Relaxed structures from a DFT study of an adatom of Pt on free-standing monolayer 1T-HfS2

They can include metastable forms and reference structures, such as a clean host or a free molecule. Learned potentials proposed many of the starting structures, and made any amorphous part.

A slab (Hf36PtS72, charge +1, net moment 1 μB), relaxed in r2SCAN+rVV10:
109
Lattice="21.7999 0 0 -10.8999 18.8793 0 0 0 19" pbc="T T F"
S 10.899 16.557 7.62
S 9.077 13.553 7.83
S 12.721 13.553 7.83
S 1.853 1.192 7.902
S 19.946 1.192 7.904
S 7.269 10.449 7.907
S 10.899 10.424 7.902
S 14.53 10.449 7.907
S -3.638 10.477 7.909
S -0.001 10.487 7.911
S 3.636 10.477 7.909
S -5.451 13.628 7.874
S -1.817 13.648 7.89
S 1.816 13.648 7.891
S 5.45 13.628 7.874
S -7.271 16.807 7.875
S -3.632 16.811 7.908
S 0 16.808 7.921
S 3.631 16.811 7.908
S 7.269 16.806 7.874
S 5.451 1.094 7.962
S 9.078 1.064 7.97
S 12.721 1.063 7.97
S 16.349 1.092 7.963
S 7.245 4.18 8.008
S 10.9 4.178 7.994
S 14.553 4.181 8.007
S -1.814 7.33 7.963
S 1.813 7.33 7.963
S 5.457 7.322 7.966
S 9.081 7.3 7.967
S 12.719 7.3 7.967
S 16.342 7.322 7.966
S -0.002 4.152 8.103
S 3.587 4.188 8.074
S 18.213 4.186 8.075
Hf 10.902 18.713 8.731
Hf 9.068 15.629 9.218
Hf 12.728 15.627 9.219
Hf 3.655 0.006 9.327
Hf 18.148 0.006 9.327
Hf 7.251 12.546 9.311
Hf 10.899 12.524 9.302
Hf 14.548 12.545 9.312
Hf -3.629 12.587 9.318
Hf 0 12.594 9.326
Hf 3.628 12.587 9.318
Hf -5.441 15.722 9.3
Hf -1.815 15.734 9.338
Hf 1.814 15.734 9.337
Hf 5.438 15.723 9.302
Hf 7.272 0.001 9.39
Hf 10.9 0 9.394
Hf 14.529 0.001 9.392
Hf 9.083 3.144 9.435
Hf 12.717 3.143 9.436
Hf -3.641 6.315 9.421
Hf 0 6.343 9.424
Hf 3.639 6.316 9.421
Hf 7.268 6.291 9.43
Hf 10.899 6.28 9.423
Hf 14.53 6.291 9.43
Hf -5.446 9.433 9.366
Hf 5.445 9.433 9.366
Hf 9.081 9.413 9.368
Hf 12.718 9.413 9.368
Hf -1.82 9.458 9.36
Hf 1.818 9.459 9.359
Hf 5.454 3.16 9.471
Hf 16.347 3.161 9.468
Hf -1.807 3.194 9.598
Hf 1.808 3.197 9.589
S -9.184 17.773 10.631
S 9.182 17.77 10.633
S -7.299 14.68 10.712
S 7.297 14.68 10.712
S 10.899 14.671 10.679
S -3.634 8.439 10.822
S -0.001 8.445 10.823
S 3.633 8.439 10.822
S 7.263 8.409 10.826
S 10.9 8.398 10.824
S 14.536 8.409 10.825
S 9.084 11.542 10.763
S 12.714 11.542 10.763
S -5.452 11.557 10.771
S -1.82 11.567 10.774
S 1.819 11.566 10.774
S 5.451 11.557 10.771
S -3.652 14.688 10.757
S -0.001 14.689 10.771
S 3.651 14.688 10.758
S -5.49 17.804 10.774
S -1.826 17.811 10.81
S 1.825 17.811 10.811
S 5.489 17.804 10.774
S 3.624 2.021 10.879
S 18.172 2.02 10.881
S 7.264 2.071 10.868
S 10.899 2.077 10.858
S 14.536 2.071 10.868
S 9.083 5.24 10.866
S 12.717 5.24 10.866
S 5.448 5.259 10.88
S 16.351 5.259 10.88
S -1.839 5.357 10.906
S 1.838 5.357 10.904
Pt -0.003 0.488 11.188
S 0.002 2.706 11.38

A slab (Hf36PtS72, charge +2), relaxed in HSE06:
109
Lattice="21.8967 0 0 -10.9484 18.9631 0 0 0 19" pbc="T T F"
S 1.825 1.031 7.616
S 5.547 1.113 7.694
S 20 1.112 7.697
S -0.06 4.234 7.701
S 3.71 4.234 7.7
S 1.825 7.393 7.743
S 9.145 1.09 7.827
S 12.774 1.088 7.845
S 16.402 1.09 7.829
S 7.348 4.244 7.815
S 18.198 4.244 7.816
S -1.868 7.385 7.808
S 5.518 7.385 7.808
S -3.681 10.53 7.845
S -0.013 10.541 7.787
S 3.664 10.541 7.787
S 7.331 10.53 7.845
S -1.841 13.693 7.801
S 1.825 13.701 7.79
S 5.491 13.693 7.802
S -3.659 16.857 7.797
S 0 16.874 7.801
S 3.651 16.874 7.802
S 7.31 16.857 7.799
S 10.954 4.233 7.896
S 14.593 4.232 7.896
S 9.144 7.37 7.892
S 12.773 7.373 7.93
S 16.403 7.37 7.893
S 10.959 10.512 7.909
S 14.588 10.511 7.908
S 12.773 13.628 7.898
S -5.504 13.685 7.852
S 9.154 13.685 7.854
S -7.384 16.826 7.864
S 11.034 16.827 7.866
Hf 3.783 0.061 8.973
Hf 21.764 0.062 8.976
Hf 1.825 3.197 8.969
Hf 5.567 3.242 9.144
Hf 19.979 3.242 9.144
Hf 0.008 6.354 9.176
Hf 3.642 6.354 9.176
Hf -1.817 9.495 9.236
Hf 1.825 9.5 9.201
Hf 5.467 9.495 9.237
Hf 0.004 12.646 9.223
Hf 3.647 12.646 9.224
Hf -1.811 15.792 9.216
Hf 1.825 15.797 9.224
Hf 5.461 15.792 9.218
Hf -3.586 18.957 9.227
Hf 7.237 18.957 9.229
Hf 9.162 3.166 9.325
Hf 12.773 3.171 9.323
Hf 16.384 3.165 9.326
Hf -3.66 6.368 9.307
Hf 7.31 6.367 9.306
Hf -5.472 9.48 9.325
Hf 9.122 9.48 9.325
Hf -3.639 12.637 9.257
Hf 7.289 12.637 9.258
Hf 10.927 12.593 9.341
Hf 14.62 12.593 9.34
Hf 12.773 15.659 9.305
Hf -5.444 15.789 9.254
Hf 9.094 15.79 9.256
Hf 0.018 18.959 9.251
Hf 3.632 18.959 9.251
Hf 10.952 6.326 9.363
Hf 14.594 6.325 9.363
Hf 12.773 9.463 9.376
S 1.825 5.219 10.537
S 0.143 2.094 10.608
S 3.51 2.094 10.607
S -1.778 5.232 10.643
S 5.428 5.232 10.643
S 0.018 8.413 10.639
S 3.633 8.413 10.639
S -5.524 17.986 10.581
S 9.175 17.986 10.584
S 7.236 2.112 10.653
S 10.943 2.083 10.735
S 14.604 2.083 10.736
S 18.31 2.113 10.654
S -3.611 8.434 10.73
S 7.261 8.434 10.73
S -5.437 11.592 10.747
S -1.809 11.595 10.675
S 1.825 11.584 10.65
S 5.459 11.595 10.675
S 9.088 11.592 10.748
S -7.249 14.743 10.735
S 10.9 14.744 10.736
S -3.642 14.771 10.68
S -0.002 14.753 10.657
S 3.651 14.753 10.658
S 7.292 14.771 10.682
S -1.836 17.908 10.67
S 1.825 17.898 10.681
S 5.486 17.908 10.672
S 9.095 5.261 10.752
S 12.773 5.252 10.782
S 16.452 5.261 10.753
S 10.929 8.428 10.788
S 14.618 8.428 10.788
S 12.774 11.59 10.779
Pt 1.827 0.422 10.979
S -9.122 17.303 11.384

A slab (Hf36PtS72, charge +2), relaxed in HSE06:
109
Lattice="21.8967 0 0 -10.9484 18.9631 0 0 0 19" pbc="T T F"
S 1.57 1.179 7.607
S 5.608 1.013 7.925
S 19.964 1.092 7.949
S 3.669 4.198 7.904
S -0.138 4.273 7.863
S 1.817 7.385 7.915
S -7.196 16.759 7.905
S 7.368 4.198 8.041
S 18.152 4.231 8.021
S -1.887 7.379 7.963
S 5.521 7.37 7.983
S -3.679 10.502 8.003
S -0.003 10.537 7.954
S 3.683 10.546 7.969
S 7.344 10.541 8.038
S 12.812 13.649 8.039
S -1.809 13.696 7.992
S 1.852 13.714 8.001
S 5.512 13.713 8.023
S 7.316 16.875 8.05
S 11.011 16.886 8.04
S 12.753 1.063 8.14
S 16.386 1.066 8.084
S 14.544 4.212 8.129
S 9.148 7.363 8.094
S 12.75 7.367 8.131
S 16.363 7.37 8.069
S 10.969 10.538 8.098
S 14.58 10.531 8.091
S -5.463 13.667 8.055
S 9.169 13.708 8.055
S -3.653 16.879 8.104
S 0.013 16.88 8.076
S 3.662 16.881 8.068
S 9.11 1.019 8.174
S 10.93 4.193 8.159
Hf 3.464 0.11 8.654
Hf 1.689 3.267 9.183
Hf 21.761 0.114 9.299
Hf 5.509 3.193 9.334
Hf 3.643 6.347 9.336
Hf 19.984 3.225 9.407
Hf -0.037 6.378 9.35
Hf -1.824 9.483 9.401
Hf 1.837 9.489 9.361
Hf 5.482 9.489 9.419
Hf -3.606 12.593 9.425
Hf 0.032 12.62 9.404
Hf 3.669 12.64 9.425
Hf 12.818 15.72 9.366
Hf 18.19 0.01 9.493
Hf 16.382 3.175 9.534
Hf 7.299 6.336 9.487
Hf 18.212 6.342 9.462
Hf 9.126 9.48 9.512
Hf 16.422 9.463 9.503
Hf 7.31 12.646 9.465
Hf 10.948 12.627 9.524
Hf 14.627 12.587 9.538
Hf -5.394 15.707 9.488
Hf -1.774 15.749 9.465
Hf 1.849 15.785 9.474
Hf 5.484 15.797 9.471
Hf 9.131 15.809 9.465
Hf 3.638 18.959 9.541
Hf 9.136 3.158 9.598
Hf 12.764 3.161 9.603
Hf 10.941 6.319 9.578
Hf 14.578 6.322 9.562
Hf 12.769 9.469 9.556
Hf -3.591 18.922 9.593
Hf 0.027 18.943 9.573
S 3.482 2.054 10.603
S -8.943 18.101 10.648
S 0.012 2.155 10.732
S 1.797 5.232 10.72
S 5.405 5.221 10.814
S -1.808 5.287 10.839
S 0.018 8.42 10.809
S 3.635 8.399 10.807
S 1.842 11.561 10.833
S 9.196 17.977 10.847
S 7.171 2.103 10.924
S 18.268 2.128 10.905
S -3.618 8.434 10.891
S 7.266 8.426 10.906
S -5.43 11.584 10.923
S -1.785 11.56 10.85
S 5.48 11.579 10.87
S 9.125 11.608 10.935
S -3.581 14.652 10.89
S 0.023 14.702 10.888
S 3.673 14.724 10.893
S -7.294 14.803 10.89
S 7.337 14.765 10.901
S 11.022 14.817 10.879
S 5.496 17.896 10.941
S 10.924 2.084 11.022
S 14.604 2.094 10.993
S 9.07 5.271 10.983
S 12.761 5.275 11.014
S 16.438 5.281 10.952
S 10.93 8.443 10.982
S 14.61 8.44 10.973
S 12.785 11.611 10.967
S -1.818 17.843 10.981
S 1.839 17.864 10.969
Pt -6.834 18.863 11.2
S -5.111 17.495 11.393

A slab (Hf36PtS72, charge +2, net moment 2 μB), relaxed in HSE06:
109
Lattice="21.8967 0 0 -10.9484 18.9631 0 0 0 19" pbc="T T F"
S 1.875 1.083 7.566
S 20.022 1.082 7.56
S 12.762 13.637 7.649
S 10.947 16.8 7.55
S 5.52 1.094 7.672
S 9.131 1.076 7.718
S 12.765 1.075 7.716
S 16.377 1.092 7.665
S 0.002 4.185 7.674
S 3.707 4.233 7.671
S 7.318 4.225 7.74
S 14.577 4.224 7.731
S 18.191 4.232 7.66
S -1.835 7.366 7.666
S 1.839 7.366 7.673
S 5.497 7.369 7.715
S 9.131 7.367 7.749
S 12.763 7.367 7.743
S 16.4 7.369 7.703
S -3.662 10.528 7.668
S 0.002 10.532 7.657
S 3.665 10.527 7.678
S 7.313 10.517 7.709
S 10.947 10.51 7.723
S 14.583 10.517 7.699
S 9.133 13.636 7.654
S -5.485 13.692 7.662
S -1.826 13.7 7.657
S 1.829 13.699 7.661
S 5.486 13.691 7.67
S -7.321 16.875 7.669
S -3.648 16.874 7.673
S 0.001 16.875 7.682
S 3.65 16.872 7.674
S 7.321 16.872 7.67
S 10.947 4.223 7.752
Hf 10.946 18.96 8.706
Hf 3.747 0.042 9.03
Hf 18.149 0.043 9.025
Hf 1.911 3.224 9.03
Hf 19.986 3.225 9.024
Hf 9.112 15.695 9.014
Hf 12.785 15.695 9.012
Hf 10.949 0 9.14
Hf 0 6.343 9.085
Hf -3.665 6.359 9.121
Hf 3.666 6.359 9.132
Hf -5.473 9.482 9.122
Hf -1.821 9.492 9.086
Hf 1.822 9.492 9.093
Hf 5.474 9.483 9.135
Hf -7.275 12.61 9.114
Hf -3.639 12.64 9.085
Hf 0 12.643 9.089
Hf 3.64 12.64 9.093
Hf 7.275 12.61 9.123
Hf 10.948 12.584 9.15
Hf -5.455 15.792 9.082
Hf -1.817 15.795 9.095
Hf 1.818 15.795 9.096
Hf 5.455 15.792 9.087
Hf -3.609 18.959 9.134
Hf 3.61 18.959 9.132
Hf 5.525 3.19 9.172
Hf 9.139 3.168 9.187
Hf 12.759 3.168 9.183
Hf 16.372 3.19 9.161
Hf 7.313 6.331 9.185
Hf 10.949 6.321 9.198
Hf 14.584 6.331 9.175
Hf 9.123 9.465 9.175
Hf 12.774 9.465 9.17
S -0.003 2.122 10.5
S 3.619 2.089 10.512
S 18.277 2.091 10.505
S -1.822 5.241 10.512
S 1.819 5.241 10.519
S -3.635 8.435 10.548
S -0.002 8.419 10.524
S -5.463 11.6 10.545
S -1.824 11.59 10.521
S 1.822 11.591 10.527
S 0 14.744 10.528
S -7.323 14.765 10.505
S -3.66 14.752 10.523
S 3.659 14.754 10.529
S 7.325 14.768 10.51
S 10.949 14.782 10.493
S -9.114 17.896 10.495
S -5.501 17.916 10.518
S 5.502 17.92 10.517
S 9.113 17.899 10.492
S 7.293 2.091 10.594
S 10.95 2.089 10.605
S 14.606 2.093 10.588
S 5.457 5.272 10.592
S 9.12 5.267 10.624
S 12.781 5.267 10.619
S 16.44 5.272 10.581
S 3.634 8.436 10.558
S 7.285 8.44 10.6
S 10.951 8.438 10.615
S 14.615 8.44 10.59
S 5.464 11.601 10.555
S 9.116 11.604 10.578
S 12.784 11.604 10.573
S -1.827 17.892 10.561
S 1.829 17.893 10.561
Pt 0 -0.001 11.45

A slab (Hf36PtS72, charge +1, net moment 1 μB), relaxed in HSE06:
109
Lattice="21.8967 0 0 -10.9484 18.9631 0 0 0 19" pbc="T T F"
S 10.946 16.624 7.627
S 12.776 13.605 7.84
S 1.854 1.201 7.926
S 20.044 1.2 7.925
S -3.651 10.527 7.92
S 0.003 10.539 7.927
S 3.654 10.528 7.93
S 7.301 10.499 7.928
S 10.945 10.471 7.918
S 14.594 10.496 7.917
S 9.118 13.612 7.851
S -5.474 13.689 7.886
S -1.822 13.711 7.906
S 1.827 13.711 7.91
S 5.477 13.691 7.898
S -7.306 16.883 7.887
S -3.648 16.887 7.92
S 0.002 16.882 7.935
S 3.652 16.885 7.926
S 7.31 16.883 7.898
S 5.472 1.1 7.974
S 9.118 1.069 7.981
S 12.779 1.068 7.98
S 16.424 1.097 7.971
S 7.276 4.201 8.02
S 10.946 4.198 8.003
S 14.616 4.201 8.011
S 9.118 7.336 7.982
S 12.772 7.336 7.976
S -1.818 7.368 7.972
S 1.823 7.367 7.98
S 5.479 7.358 7.984
S 16.414 7.359 7.971
S 0.002 4.176 8.115
S 3.599 4.208 8.093
S 18.292 4.211 8.077
Hf 10.95 18.781 8.746
Hf 9.114 15.69 9.235
Hf 12.788 15.684 9.219
Hf 3.67 0.012 9.334
Hf 18.227 0.017 9.336
Hf -3.644 12.646 9.327
Hf 3.646 12.647 9.336
Hf 7.282 12.599 9.332
Hf 10.949 12.574 9.316
Hf 14.616 12.596 9.319
Hf 0.001 12.653 9.341
Hf -5.465 15.794 9.308
Hf -1.822 15.807 9.348
Hf 5.467 15.796 9.32
Hf 7.303 0.003 9.399
Hf 10.949 0.002 9.401
Hf 14.594 0.003 9.4
Hf 9.123 3.158 9.442
Hf 12.773 3.159 9.438
Hf -3.654 6.347 9.422
Hf 3.652 6.344 9.436
Hf 7.3 6.32 9.441
Hf 10.947 6.307 9.429
Hf 14.595 6.32 9.43
Hf -0.001 6.375 9.435
Hf -5.468 9.475 9.37
Hf -1.826 9.504 9.368
Hf 1.827 9.504 9.374
Hf 5.468 9.475 9.382
Hf 9.121 9.454 9.385
Hf 12.775 9.453 9.378
Hf 1.824 15.807 9.351
Hf 5.476 3.179 9.478
Hf 16.418 3.181 9.468
Hf -1.817 3.219 9.597
Hf 1.809 3.213 9.611
S -9.23 17.842 10.626
S 9.245 17.863 10.629
S -7.331 14.743 10.713
S 7.335 14.748 10.727
S 10.954 14.734 10.687
S 7.295 8.445 10.837
S 10.95 8.434 10.831
S 14.603 8.445 10.827
S -3.651 8.478 10.824
S -0.002 8.485 10.831
S 3.648 8.478 10.835
S -5.475 11.608 10.775
S -1.828 11.62 10.781
S 1.827 11.621 10.786
S 5.475 11.609 10.787
S 9.127 11.592 10.777
S 12.774 11.591 10.77
S -3.67 14.756 10.762
S -0.001 14.758 10.78
S 3.669 14.758 10.77
S -5.516 17.885 10.777
S -1.834 17.894 10.815
S 1.834 17.896 10.817
S 5.517 17.891 10.782
S 3.643 2.029 10.887
S 18.251 2.038 10.88
S 7.296 2.082 10.871
S 10.949 2.089 10.86
S 14.602 2.086 10.867
S 5.473 5.282 10.888
S 9.124 5.264 10.87
S 12.775 5.265 10.865
S 16.423 5.285 10.876
S -1.85 5.386 10.907
S 1.842 5.382 10.916
Pt 0.026 0.464 11.231
S -0.016 2.703 11.373

A slab (Hf36PtS72), relaxed in HSE06:
109
Lattice="21.8967 0 0 -10.9484 18.9631 0 0 0 19" pbc="T T F"
S 7.292 4.205 7.732
S 10.956 4.204 7.729
S 5.463 7.374 7.734
S 9.123 7.375 7.714
S 12.785 7.373 7.725
S 7.294 10.547 7.732
S 10.952 10.547 7.726
S 14.612 10.543 7.743
S 5.457 1.04 7.775
S 9.125 1.039 7.75
S 12.793 1.038 7.775
S 3.632 4.205 7.77
S 14.617 4.202 7.763
S -1.822 7.36 7.807
S 1.805 7.367 7.778
S 16.447 7.365 7.769
S -3.639 10.535 7.769
S -0.006 10.535 7.775
S 3.638 10.543 7.754
S -5.469 13.704 7.768
S -1.822 13.696 7.771
S 1.823 13.704 7.777
S 5.47 13.719 7.778
S 9.123 13.718 7.766
S 12.777 13.72 7.769
S 0.007 16.85 7.775
S -7.31 16.865 7.805
S -3.652 16.851 7.772
S 3.663 16.863 7.811
S 1.783 1.032 7.855
S 16.465 1.03 7.854
S 20.073 1.054 7.892
S -0.039 4.19 7.855
S 18.29 4.188 7.852
S 7.3 16.904 7.855
S 10.947 16.906 7.853
Hf 10.949 6.322 9.147
Hf 9.125 9.481 9.149
Hf 3.653 0.005 9.246
Hf 7.301 -0.001 9.195
Hf 10.949 -0.001 9.197
Hf 14.597 0.005 9.249
Hf 1.836 3.167 9.215
Hf 5.481 3.158 9.192
Hf 9.125 3.162 9.161
Hf 12.77 3.158 9.188
Hf 16.415 3.166 9.211
Hf 0.006 6.322 9.249
Hf 3.651 6.327 9.194
Hf 7.301 6.322 9.152
Hf 14.599 6.326 9.184
Hf 18.243 6.321 9.244
Hf -5.473 9.483 9.189
Hf -1.824 9.48 9.217
Hf 1.825 9.484 9.199
Hf 5.476 9.481 9.164
Hf 12.773 9.481 9.153
Hf -7.296 12.642 9.188
Hf -3.648 12.643 9.202
Hf 0 12.643 9.208
Hf 3.649 12.643 9.2
Hf 7.295 12.64 9.191
Hf 10.954 12.639 9.185
Hf -5.475 15.804 9.214
Hf -1.824 15.802 9.206
Hf 1.827 15.804 9.222
Hf 9.125 15.791 9.212
Hf 12.771 15.799 9.242
Hf 5.478 15.799 9.251
Hf -0.003 0.003 9.372
Hf 18.253 0.003 9.367
Hf -1.823 3.155 9.369
S 7.314 2.115 10.614
S 10.937 2.116 10.613
S 5.492 5.277 10.607
S 9.127 5.274 10.585
S 12.76 5.278 10.601
S 16.39 5.293 10.648
S -3.659 8.445 10.65
S 3.664 8.436 10.618
S 7.306 8.426 10.587
S 10.947 8.426 10.581
S 14.585 8.436 10.607
S -5.478 11.587 10.626
S -1.826 11.594 10.642
S 1.828 11.587 10.636
S 5.477 11.574 10.617
S 9.126 11.571 10.603
S 12.775 11.573 10.607
S -7.288 14.732 10.648
S -3.645 14.746 10.64
S -0.004 14.747 10.645
S 10.955 14.708 10.648
S -1.824 17.914 10.632
S 3.688 2.123 10.653
S 14.562 2.125 10.651
S -1.825 5.304 10.72
S 1.858 5.292 10.655
S 0.008 8.445 10.655
S 3.641 14.734 10.658
S 7.296 14.709 10.653
S -9.091 17.89 10.719
S -5.455 17.909 10.652
S 1.807 17.911 10.656
S 5.444 17.893 10.722
S 0.157 2.199 10.811
S 18.093 2.197 10.809
S 9.123 17.73 10.81
Pt 20.074 1.054 11.286

A slab (Hf36PtS72), relaxed in HSE06:
109
Lattice="21.8967 0 0 -10.9484 18.9631 0 0 0 19" pbc="T T F"
S 12.75 1.056 7.682
S 16.398 1.064 7.675
S 19.982 1.137 7.664
S 10.922 4.225 7.709
S 14.579 4.231 7.679
S 18.238 4.236 7.695
S -1.796 7.364 7.736
S 9.105 7.392 7.75
S 12.757 7.401 7.722
S 16.419 7.388 7.701
S -3.64 10.542 7.729
S 0.023 10.522 7.733
S -1.822 13.698 7.74
S 1.835 13.681 7.716
S 5.495 13.682 7.736
S -0.016 16.846 7.715
S 3.65 16.844 7.69
S 7.335 16.838 7.748
S 9.091 1.047 7.75
S 0.065 4.169 7.848
S 7.272 4.211 7.774
S 1.845 7.346 7.789
S 5.453 7.36 7.786
S 3.657 10.519 7.751
S 7.303 10.545 7.767
S 14.593 10.55 7.759
S 10.948 10.578 7.792
S -5.481 13.728 7.812
S 9.162 13.726 7.823
S -3.686 16.851 7.81
S 1.911 1.034 7.927
S 3.598 4.164 7.891
S 12.796 13.748 7.921
S 5.363 0.983 7.969
S 11.076 16.841 7.962
S -7.353 16.92 8.05
Hf 21.737 0.08 9.011
Hf 14.561 0.003 9.102
Hf 18.172 0.011 9.142
Hf 12.754 3.166 9.113
Hf 16.384 3.172 9.12
Hf 14.584 6.327 9.13
Hf -3.665 6.357 9.139
Hf 1.823 15.798 9.133
Hf 5.466 15.8 9.135
Hf -0.02 18.961 9.142
Hf 7.279 0.01 9.245
Hf 5.481 3.14 9.238
Hf 9.119 3.159 9.175
Hf 20.008 3.24 9.152
Hf 0.018 6.309 9.207
Hf 7.29 6.318 9.203
Hf 10.938 6.324 9.154
Hf -5.469 9.485 9.155
Hf -1.808 9.479 9.152
Hf 1.835 9.471 9.196
Hf 5.473 9.473 9.2
Hf 9.121 9.481 9.197
Hf 12.771 9.478 9.194
Hf -7.272 12.615 9.245
Hf -3.63 12.637 9.18
Hf 0.008 12.638 9.156
Hf 3.652 12.636 9.167
Hf 7.303 12.643 9.201
Hf -1.814 15.807 9.189
Hf 3.653 6.291 9.263
Hf 10.951 12.636 9.286
Hf -5.438 15.8 9.308
Hf 9.113 15.814 9.284
Hf 1.827 3.078 9.434
Hf -9.053 15.74 9.501
Hf -7.366 18.914 9.664
S 14.58 2.108 10.545
S 10.969 2.107 10.575
S 18.189 2.126 10.563
S -1.873 5.294 10.606
S 9.142 5.27 10.607
S 12.776 5.261 10.564
S 16.406 5.271 10.557
S -3.645 8.426 10.586
S -0.008 8.437 10.619
S 3.653 8.448 10.649
S 7.303 8.434 10.632
S 10.951 8.414 10.614
S 14.61 8.411 10.591
S -5.425 11.543 10.631
S -1.801 11.577 10.598
S 1.83 11.596 10.604
S 5.469 11.599 10.62
S 0.029 14.742 10.592
S 3.648 14.76 10.577
S 7.257 14.764 10.639
S -1.767 17.9 10.623
S 1.834 17.911 10.558
S 5.437 17.921 10.562
S 9.061 17.988 10.587
S 7.351 2.124 10.662
S 1.808 5.308 10.717
S 5.505 5.291 10.672
S 12.788 11.548 10.674
S 9.1 11.576 10.662
S -3.583 14.712 10.661
S -0.169 2.242 10.766
S -7.181 14.621 10.779
S 10.885 14.724 10.765
S -5.312 17.867 10.799
S 3.757 2.224 10.855
Pt 1.198 0.413 11.165
S -8.592 17.46 11.336

A slab (Hf36PtS72, charge -1, net moment 1 μB), relaxed in r2SCAN+rVV10:
109
Lattice="21.7999 0 0 -10.8999 18.8793 0 0 0 19" pbc="T T F"
S 9.085 7.342 7.731
S 5.43 1.033 7.802
S 9.085 1.034 7.78
S 12.74 1.032 7.806
S 3.609 4.181 7.806
S 7.261 4.184 7.758
S 10.909 4.184 7.759
S 14.56 4.181 7.808
S -1.816 7.325 7.85
S 1.792 7.332 7.804
S 5.437 7.341 7.758
S 12.733 7.341 7.759
S 16.377 7.331 7.806
S -3.625 10.486 7.805
S -0.007 10.486 7.805
S 3.621 10.497 7.78
S 7.261 10.502 7.757
S 10.908 10.502 7.757
S 14.549 10.496 7.78
S -5.447 13.643 7.803
S -1.815 13.636 7.798
S 1.816 13.644 7.804
S 5.447 13.663 7.803
S 9.084 13.665 7.804
S 12.721 13.661 7.801
S -7.279 16.791 7.844
S -3.638 16.777 7.803
S 0.007 16.778 7.805
S 3.649 16.792 7.849
S 1.778 1.032 7.898
S 16.39 1.031 7.9
S 19.985 1.05 7.921
S -0.035 4.171 7.899
S 18.204 4.171 7.9
S 7.271 16.826 7.897
S 10.897 16.827 7.896
Hf 7.267 0.006 9.231
Hf 10.903 0.006 9.234
Hf 5.449 3.148 9.224
Hf 12.722 3.149 9.225
Hf 9.085 3.15 9.193
Hf 3.634 6.29 9.225
Hf 7.266 6.293 9.175
Hf 10.903 6.293 9.177
Hf 14.535 6.289 9.226
Hf 1.822 9.437 9.233
Hf 5.454 9.438 9.191
Hf 9.085 9.442 9.175
Hf 12.716 9.438 9.192
Hf 16.347 9.436 9.235
Hf -3.634 12.585 9.237
Hf 0.003 12.586 9.238
Hf 3.64 12.586 9.232
Hf 7.269 12.589 9.223
Hf 10.899 12.588 9.224
Hf 14.53 12.585 9.231
Hf -1.815 15.736 9.238
Hf 3.636 0.006 9.293
Hf 14.533 0.007 9.298
Hf 1.817 3.147 9.284
Hf 16.355 3.144 9.286
Hf 0.006 6.293 9.296
Hf 18.161 6.292 9.299
Hf -1.816 9.437 9.254
Hf -5.451 15.734 9.252
Hf 1.821 15.735 9.254
Hf 5.454 15.731 9.295
Hf 9.084 15.732 9.28
Hf 12.714 15.729 9.288
Hf 0.006 -0.001 9.406
Hf 18.169 -0.001 9.404
Hf -1.813 3.15 9.405
S 9.084 5.252 10.619
S 7.274 8.388 10.617
S 10.895 8.388 10.618
S 9.084 11.516 10.65
S 3.682 2.109 10.704
S 7.283 2.107 10.653
S 10.885 2.108 10.654
S 14.488 2.11 10.707
S 1.852 5.28 10.705
S 5.47 5.256 10.651
S 12.699 5.255 10.653
S 16.318 5.279 10.707
S -3.64 8.414 10.699
S 0.01 8.413 10.698
S 3.651 8.401 10.653
S 14.518 8.4 10.654
S -5.452 11.537 10.674
S -1.816 11.545 10.68
S 1.82 11.537 10.674
S 5.452 11.52 10.652
S 12.717 11.521 10.652
S 7.255 14.638 10.703
S 10.915 14.639 10.701
S -7.252 14.667 10.694
S -3.627 14.681 10.679
S -0.005 14.681 10.68
S 3.62 14.666 10.697
S -5.426 17.827 10.695
S -1.816 17.834 10.674
S 1.794 17.827 10.699
S -1.815 5.281 10.782
S -9.049 17.811 10.777
S 5.42 17.812 10.78
S 0.178 2.201 10.888
S 17.995 2.197 10.887
S 9.082 17.629 10.884
Pt 19.991 1.049 11.269
